Relaxed structures: Pm-3m LaCd(100) on Pm-3m BaZrO3(100)

5 cells of LaCd(100) on 4 of BaZrO3(100), with [02-1] along [010]; the film is strained by −3.9% and −3.9% in the plane and +7.0% along its normal. The learned potential PET-MAD placed the film on the substrate, for up to three pairs of terminations. DFT then relaxed up to 6 Å on each side of the interface, with the rest of the substrate held and the rest of the film rigid, and the same atoms of each slab alone.

The interface (20 Ba, 15 Cd, 15 La, 60 O and 20 Zr atoms), relaxed in r2SCAN+rVV10:
130
Lattice="8.3894 0 0 0 8.3894 0 0 0 44.8" pbc="T T F"
O 2.089 2.092 6.787
O 6.283 2.092 6.787
O 2.089 6.287 6.787
O 6.283 6.287 6.787
Ba 0.007 0.002 6.937
Ba 4.201 0.002 6.937
Ba 0.007 4.197 6.937
Ba 4.201 4.197 6.937
Zr 2.098 2.097 8.828
Zr 6.293 2.097 8.828
Zr 2.098 6.291 8.828
Zr 6.293 6.291 8.828
O 4.193 2.091 8.854
O 8.388 2.091 8.854
O 2.095 4.192 8.854
O 6.29 4.192 8.854
O 4.193 6.285 8.854
O 8.388 6.285 8.854
O 2.095 8.387 8.854
O 6.29 8.387 8.854
Ba 0 -0.001 11.002
Ba 4.195 -0.001 11.002
O 2.097 2.096 10.979
O 6.292 2.096 10.979
Ba 0 4.194 11.002
Ba 4.195 4.194 11.002
O 2.097 6.29 10.979
O 6.292 6.29 10.979
O 2.097 0 13.068
O 6.292 0 13.068
O 0 2.097 13.068
Zr 2.097 2.097 13.068
O 4.195 2.097 13.068
Zr 6.292 2.097 13.068
O 2.097 4.195 13.068
O 6.292 4.195 13.068
O 0 6.292 13.068
Zr 2.097 6.292 13.068
O 4.195 6.292 13.068
Zr 6.292 6.292 13.068
Ba 0 0 15.166
Ba 4.195 0 15.166
O 2.097 2.097 15.166
O 6.292 2.097 15.166
Ba 0 4.195 15.166
Ba 4.195 4.195 15.166
O 2.097 6.292 15.166
O 6.292 6.292 15.166
O 2.097 0 17.263
O 6.292 0 17.263
O 0 2.097 17.263
Zr 2.097 2.097 17.263
O 4.195 2.097 17.263
Zr 6.292 2.097 17.263
O 2.097 4.195 17.263
O 6.292 4.195 17.263
O 0 6.292 17.263
Zr 2.097 6.292 17.263
O 4.195 6.292 17.263
Zr 6.292 6.292 17.263
Ba 0 0 19.361
Ba 4.195 0 19.361
O 2.097 2.097 19.361
O 6.292 2.097 19.361
Ba 0 4.195 19.361
Ba 4.195 4.195 19.361
O 2.097 6.292 19.361
O 6.292 6.292 19.361
O 2.092 -0.001 21.439
O 6.297 0.001 21.458
O -0.001 2.103 21.492
Zr 2.101 2.091 21.467
O 4.195 2.1 21.452
Zr 6.288 2.094 21.45
O 2.093 4.194 21.494
O 6.295 4.194 21.48
O 0 6.285 21.479
Zr 2.099 6.296 21.453
O 4.194 6.288 21.461
Zr 6.29 6.294 21.465
Ba 0.009 4.193 23.478
Ba 4.185 4.197 23.499
Ba 0.014 8.384 23.496
Ba 4.182 8.382 23.509
O 2.138 2.034 23.569
O 6.25 2.073 23.558
O 6.269 6.323 23.568
O 2.118 6.354 23.551
O 2.105 4.191 25.544
Zr 6.285 2.076 25.637
O 8.377 2.056 25.627
O 6.245 4.185 25.633
Zr 2.087 2.102 25.71
O 0.002 6.324 25.65
Zr 2.104 6.28 25.658
O 4.188 6.29 25.738
Zr 6.284 6.29 25.685
O 4.195 2.064 25.799
O 2.105 8.383 25.778
O 6.264 8.387 25.771
La 8.305 4.234 27.28
La 4.254 4.156 27.413
La 0.002 8.361 27.405
La 4.17 8.367 27.474
Cd 2.125 5.974 28.862
Cd 6.588 2.166 29.033
Cd 6.256 6.244 29.269
La 1.636 2.836 29.604
Cd 1.468 8.154 30.325
Cd 4.327 1.141 30.413
La 5.527 3.798 31.779
La 0.197 5.394 31.782
La 3.836 6.626 31.844
La 7.076 0.248 31.897
La 2.075 1.968 32.468
Cd 4.578 1.109 34.107
Cd 7.933 2.787 34.107
Cd 2.9 4.464 34.107
Cd 6.255 6.142 34.107
Cd 1.222 7.82 34.107
La 7.089 0.26 36.18
La 2.055 1.938 36.18
La 5.411 3.616 36.18
La 0.377 5.294 36.18
La 3.733 6.972 36.18
Cd 4.574 1.101 38.142
Cd 7.93 2.779 38.142
Cd 2.896 4.457 38.142
Cd 6.252 6.134 38.142
Cd 1.218 7.812 38.142

The strained slab of Pm-3m LaCd(100) alone (15 Cd and 15 La atoms), relaxed in r2SCAN+rVV10:
30
Lattice="8.3894 0 0 0 8.3894 0 0 0 24" pbc="T T F"
La 7.077 0.28 6.97
La 2.044 1.958 6.97
La 5.4 3.635 6.97
La 0.366 5.314 6.97
La 3.722 6.991 6.97
Cd 4.561 1.12 8.885
Cd 7.917 2.797 8.885
Cd 2.883 4.475 8.885
Cd 6.239 6.153 8.885
Cd 1.205 7.831 8.885
La 7.077 0.281 10.978
La 2.044 1.959 10.978
La 5.4 3.636 10.978
La 0.366 5.314 10.978
La 3.722 6.992 10.978
Cd 4.561 1.121 13.049
Cd 7.917 2.799 13.049
Cd 2.883 4.477 13.049
Cd 6.239 6.155 13.049
Cd 1.205 7.832 13.049
La 7.072 0.273 15.123
La 2.038 1.95 15.123
La 5.394 3.628 15.123
La 0.361 5.306 15.123
La 3.716 6.984 15.123
Cd 4.557 1.113 17.085
Cd 7.913 2.791 17.085
Cd 2.879 4.469 17.085
Cd 6.235 6.147 17.085
Cd 1.201 7.825 17.085

The interface (20 Ba, 15 Cd, 15 La, 60 O and 20 Zr atoms), relaxed in r2SCAN+rVV10:
130
Lattice="8.3894 0 0 0 8.3894 0 0 0 44.8" pbc="T T F"
O 0.002 2.095 6.54
O 4.197 2.095 6.54
O 2.101 4.192 6.541
O 6.295 4.192 6.541
O 0.002 6.289 6.54
O 4.197 6.289 6.54
O 2.101 8.387 6.541
O 6.295 8.387 6.541
Zr 2.095 2.093 6.568
Zr 6.29 2.093 6.568
Zr 2.095 6.288 6.568
Zr 6.29 6.288 6.568
Ba 4.193 4.192 8.475
Ba 8.387 4.192 8.475
Ba 4.193 8.387 8.475
Ba 8.387 8.387 8.475
O 2.1 2.096 8.55
O 6.294 2.096 8.55
O 2.1 6.29 8.55
O 6.294 6.29 8.55
O 0.001 2.095 10.661
Zr 2.095 2.096 10.67
O 4.196 2.095 10.661
Zr 6.29 2.096 10.67
O 2.1 4.194 10.662
O 6.295 4.194 10.662
O 0.001 6.289 10.661
Zr 2.095 6.291 10.67
O 4.196 6.289 10.661
Zr 6.29 6.291 10.67
O 2.1 8.388 10.662
O 6.295 8.388 10.662
Ba 0 0 12.745
Ba 4.195 0 12.745
O 2.097 2.097 12.745
O 6.292 2.097 12.745
Ba 0 4.195 12.745
Ba 4.195 4.195 12.745
O 2.097 6.292 12.745
O 6.292 6.292 12.745
O 2.097 0 14.843
O 6.292 0 14.843
O 0 2.097 14.843
Zr 2.097 2.097 14.843
O 4.195 2.097 14.843
Zr 6.292 2.097 14.843
O 2.097 4.195 14.843
O 6.292 4.195 14.843
O 0 6.292 14.843
Zr 2.097 6.292 14.843
O 4.195 6.292 14.843
Zr 6.292 6.292 14.843
Ba 0 0 16.94
Ba 4.195 0 16.94
O 2.097 2.097 16.94
O 6.292 2.097 16.94
Ba 0 4.195 16.94
Ba 4.195 4.195 16.94
O 2.097 6.292 16.94
O 6.292 6.292 16.94
O 2.097 0 19.037
O 6.292 0 19.037
O 0 2.097 19.037
Zr 2.097 2.097 19.037
O 4.195 2.097 19.037
Zr 6.292 2.097 19.037
O 2.097 4.195 19.037
O 6.292 4.195 19.037
O 0 6.292 19.037
Zr 2.097 6.292 19.037
O 4.195 6.292 19.037
Zr 6.292 6.292 19.037
Ba 4.2 0.002 21.113
Ba 8.387 0.003 21.11
O 2.1 2.087 21.134
O 6.307 2.097 21.13
Ba 0.001 4.194 21.112
Ba 4.197 4.194 21.11
O 2.088 6.289 21.136
O 6.29 6.313 21.131
O 6.278 0.011 23.232
O 0.013 2.113 23.228
Zr 2.11 2.09 23.244
O 4.206 2.101 23.205
O 2.103 4.187 23.218
O 6.292 4.209 23.188
Zr 2.097 6.291 23.245
O 4.188 6.296 23.216
Zr 6.288 6.298 23.243
O 8.385 6.277 23.227
O 2.119 8.382 23.23
Zr 6.298 2.11 23.251
Ba 4.202 4.191 25.143
Ba 4.231 0.008 25.187
Ba 8.368 0.013 25.16
Ba 0.001 4.189 25.157
O 6.305 2.196 25.342
O 6.234 6.305 25.347
O 2.171 2.069 25.356
O 2.08 6.238 25.364
La 2.435 1.914 27.735
La 1.973 5.967 27.726
La 6.468 2.547 27.808
La 5.981 6.337 27.759
La 8.155 0.123 29.083
Cd 5.064 0.596 29.808
Cd 4.089 4.171 29.753
Cd 0.768 2.989 30.149
Cd 7.766 5.482 30.24
Cd 2.656 7.593 30.364
La 6.515 3.126 32.109
La 5.187 6.59 32.146
La 3.255 1.807 32.225
La 8.337 0.034 32.308
La 1.8 5.085 32.326
Cd 5.867 0.822 34.334
Cd 0.833 2.5 34.334
Cd 4.189 4.178 34.334
Cd 7.545 5.855 34.334
Cd 2.511 7.533 34.334
La 3.345 1.651 36.407
La 6.7 3.329 36.407
La 1.667 5.007 36.407
La 5.023 6.685 36.407
La 8.378 8.363 36.407
Cd 5.863 0.814 38.37
Cd 0.83 2.492 38.37
Cd 4.186 4.17 38.37
Cd 7.541 5.848 38.37
Cd 2.508 7.525 38.37

The interface (20 Ba, 15 Cd, 15 La, 60 O and 20 Zr atoms), relaxed in r2SCAN+rVV10:
130
Lattice="8.3894 0 0 0 8.3894 0 0 0 44.8" pbc="T T F"
O 2.089 2.092 6.702
O 6.283 2.092 6.702
O 2.089 6.287 6.702
O 6.283 6.287 6.702
Ba 0.007 0.002 6.852
Ba 4.201 0.002 6.852
Ba 0.007 4.197 6.852
Ba 4.201 4.197 6.852
Zr 2.098 2.097 8.743
Zr 6.293 2.097 8.743
Zr 2.098 6.291 8.743
Zr 6.293 6.291 8.743
O 4.193 2.091 8.769
O 8.388 2.091 8.769
O 2.095 4.192 8.769
O 6.29 4.192 8.769
O 4.193 6.285 8.769
O 8.388 6.285 8.769
O 2.095 8.387 8.769
O 6.29 8.387 8.769
Ba 0 -0.001 10.916
Ba 4.195 -0.001 10.916
O 2.097 2.096 10.894
O 6.292 2.096 10.894
Ba 0 4.194 10.916
Ba 4.195 4.194 10.916
O 2.097 6.29 10.894
O 6.292 6.29 10.894
O 2.097 0 12.983
O 6.292 0 12.983
O 0 2.097 12.983
Zr 2.097 2.097 12.983
O 4.195 2.097 12.983
Zr 6.292 2.097 12.983
O 2.097 4.195 12.983
O 6.292 4.195 12.983
O 0 6.292 12.983
Zr 2.097 6.292 12.983
O 4.195 6.292 12.983
Zr 6.292 6.292 12.983
Ba 0 0 15.081
Ba 4.195 0 15.081
O 2.097 2.097 15.081
O 6.292 2.097 15.081
Ba 0 4.195 15.081
Ba 4.195 4.195 15.081
O 2.097 6.292 15.081
O 6.292 6.292 15.081
O 2.097 0 17.178
O 6.292 0 17.178
O 0 2.097 17.178
Zr 2.097 2.097 17.178
O 4.195 2.097 17.178
Zr 6.292 2.097 17.178
O 2.097 4.195 17.178
O 6.292 4.195 17.178
O 0 6.292 17.178
Zr 2.097 6.292 17.178
O 4.195 6.292 17.178
Zr 6.292 6.292 17.178
Ba 0 0 19.275
Ba 4.195 0 19.275
O 2.097 2.097 19.275
O 6.292 2.097 19.275
Ba 0 4.195 19.275
Ba 4.195 4.195 19.275
O 2.097 6.292 19.275
O 6.292 6.292 19.275
O 0.001 2.091 21.327
O 2.1 4.195 21.325
O 8.388 6.299 21.321
O 2.102 0 21.402
O 6.286 0 21.374
Zr 2.09 2.102 21.357
O 4.196 2.097 21.389
Zr 6.302 2.099 21.359
O 6.291 4.195 21.352
Zr 2.087 6.288 21.364
O 4.193 6.292 21.399
Zr 6.3 6.291 21.356
Ba 4.2 0.003 23.483
O 6.38 2.135 23.473
O 2.027 2.197 23.468
Ba 0.003 4.197 23.537
Ba 4.187 4.194 23.453
O 1.993 6.197 23.477
O 6.377 6.255 23.471
Ba 0.001 8.384 23.525
O 4.207 2.115 25.349
O 4.182 6.28 25.317
O 2.119 8.381 25.312
O 6.254 0.013 25.41
O 0.028 2.121 25.543
Zr 2.169 2.056 25.48
Zr 6.314 2.109 25.497
Zr 2.091 6.289 25.51
Zr 6.214 6.322 25.483
O 2.249 4.2 25.635
O 6.147 4.189 25.58
O 8.362 6.244 25.557
Cd 4.197 4.114 27.256
Cd 0.409 1.64 27.94
Cd 8.002 6.414 27.943
Cd 5.993 0.451 28.161
Cd 2.391 7.503 28.415
La 6.549 3.425 29.637
La 1.772 4.54 29.563
La 3.366 1.783 29.813
La 5.07 6.266 29.856
La 8.308 8.241 30.458
Cd 2.65 7.284 31.869
Cd 5.65 0.757 31.951
Cd 0.811 2.542 32.018
Cd 7.601 5.484 32.028
Cd 4.13 4.026 32.071
La 3.324 1.503 34.08
La 6.679 3.181 34.08
La 1.646 4.859 34.08
La 5.002 6.537 34.08
La 8.357 8.215 34.08
Cd 5.845 0.663 36.226
Cd 0.811 2.341 36.226
Cd 4.167 4.019 36.226
Cd 7.522 5.697 36.226
Cd 2.489 7.375 36.226
La 3.325 1.498 38.152
La 6.681 3.176 38.152
La 1.647 4.854 38.152
La 5.003 6.532 38.152
La 8.359 8.21 38.152

The strained slab of Pm-3m LaCd(100) alone (15 Cd and 15 La atoms), relaxed in r2SCAN+rVV10:
30
Lattice="8.3894 0 0 0 8.3894 0 0 0 24" pbc="T T F"
Cd 5.885 0.811 6.843
Cd 0.838 2.49 6.845
Cd 4.201 4.168 6.842
Cd 7.564 5.847 6.846
Cd 2.517 7.525 6.843
La 3.363 1.651 8.865
La 6.715 3.33 8.87
La 1.686 5.006 8.871
La 5.038 6.684 8.867
La 0.006 8.363 8.875
Cd 5.877 0.815 10.972
Cd 0.848 2.492 10.972
Cd 4.202 4.169 10.974
Cd 7.555 5.848 10.973
Cd 2.525 7.527 10.973
La 3.362 1.653 13.022
La 6.718 3.331 13.022
La 1.684 5.008 13.022
La 5.04 6.686 13.022
La 0.006 8.364 13.022
Cd 5.883 0.812 15.167
Cd 0.849 2.49 15.167
Cd 4.205 4.168 15.167
Cd 7.561 5.846 15.167
Cd 2.527 7.524 15.167
La 3.363 1.647 17.094
La 6.719 3.325 17.094
La 1.685 5.003 17.094
La 5.041 6.681 17.094
La 0.008 8.359 17.094
